Relaxed surfaces of CN4Hf2 (Immm)

Miller indices refer to the conventional cell with roughly a = 3.4 Å, b = 4.2 Å, c = 14.7 Å. A slab's termination, or an adsorbate's site, needn't be the most stable one. Unless it was free, the lattice is the bulk crystal's, which may come from another functional.

A (011) slab (4 C, 8 Hf and 16 N atoms), relaxed in r2SCAN:
28
Lattice="3.3611 0 0 1.6805 7.6516 0 0 0 29.2469" pbc="T T F"
N 3.361 4.907 7.568
Hf 1.681 3.822 7.983
N 3.361 2.185 8.156
C 3.361 1.027 8.537
N 1.681 7.518 8.926
Hf 3.361 6.029 9.333
N 1.681 4.751 9.758
N 3.361 6.167 11.503
Hf 1.681 4.94 11.89
N 3.361 3.428 12.329
C 3.361 2.248 12.637
N 3.361 1.066 12.944
Hf 3.361 7.208 13.368
N 1.681 5.974 13.741
N 3.361 7.344 15.506
Hf 1.681 6.11 15.879
N 3.361 4.6 16.303
C 3.361 3.418 16.61
N 3.361 2.238 16.918
Hf 1.681 0.726 17.357
N 1.681 7.151 17.744
N 1.681 0.916 19.489
Hf 1.681 7.288 19.914
N 3.361 5.8 20.321
C 3.361 4.639 20.71
N 3.361 3.481 21.091
Hf 1.681 1.844 21.264
N 3.361 0.759 21.679

A (010) slab (5 C, 10 Hf and 20 N atoms), relaxed in r2SCAN:
35
Lattice="3.3611 0 0 0 14.7257 0 0 0 23.3287" pbc="T T F"
C 0 0 7.287
N 0 1.224 7.292
N 0 13.501 7.292
N 0 4.001 7.535
N 0 10.725 7.535
Hf 1.681 2.838 7.615
Hf 1.681 11.887 7.615
Hf 0 4.581 9.544
Hf 0 10.145 9.544
N 1.681 3.238 9.583
N 1.681 6.142 9.598
C 1.681 7.363 9.598
N 1.681 8.584 9.598
N 1.681 11.487 9.583
C 0 0 11.664
N 0 1.221 11.664
Hf 1.681 2.803 11.664
N 0 4.085 11.664
N 0 10.641 11.664
Hf 1.681 11.923 11.664
N 0 13.505 11.664
N 1.681 3.238 13.746
N 1.681 6.142 13.73
C 1.681 7.363 13.731
N 1.681 8.584 13.73
N 1.681 11.487 13.746
Hf 0 4.581 13.784
Hf 0 10.145 13.784
Hf 1.681 2.838 15.713
Hf 1.681 11.887 15.713
N 0 4.001 15.794
N 0 10.725 15.794
C 0 0 16.041
N 0 1.224 16.037
N 0 13.501 16.037

A (103) slab (4 C, 8 Hf and 16 N atoms), relaxed in r2SCAN:
28
Lattice="4.1643 0 0 -2.0822 8.9235 0 0 0 24.6995" pbc="T T F"
N 2.082 8.471 7.638
N 2.082 2.117 7.912
Hf 0 8.917 8.061
C 2.082 3.228 8.358
Hf 2.082 6.568 8.503
N 0 6.892 8.726
N 2.082 4.373 8.847
N 2.082 0.298 10.266
N 2.082 6.681 10.566
Hf 0 7.019 10.822
C 2.082 1.339 10.905
Hf 2.082 4.609 11.139
N 0 5 11.435
N 2.082 2.361 11.565
N 0 7.319 13.135
N 2.082 4.68 13.265
Hf 0 5.071 13.56
C 0 8.341 13.794
Hf 2.082 2.662 13.878
N 0 2.999 14.134
N 2.082 0.459 14.434
N 0 5.307 15.853
N 2.082 2.788 15.973
Hf 0 3.112 16.197
C 0 6.452 16.342
Hf 2.082 0.763 16.639
N 0 7.563 16.787
N 0 1.209 17.062
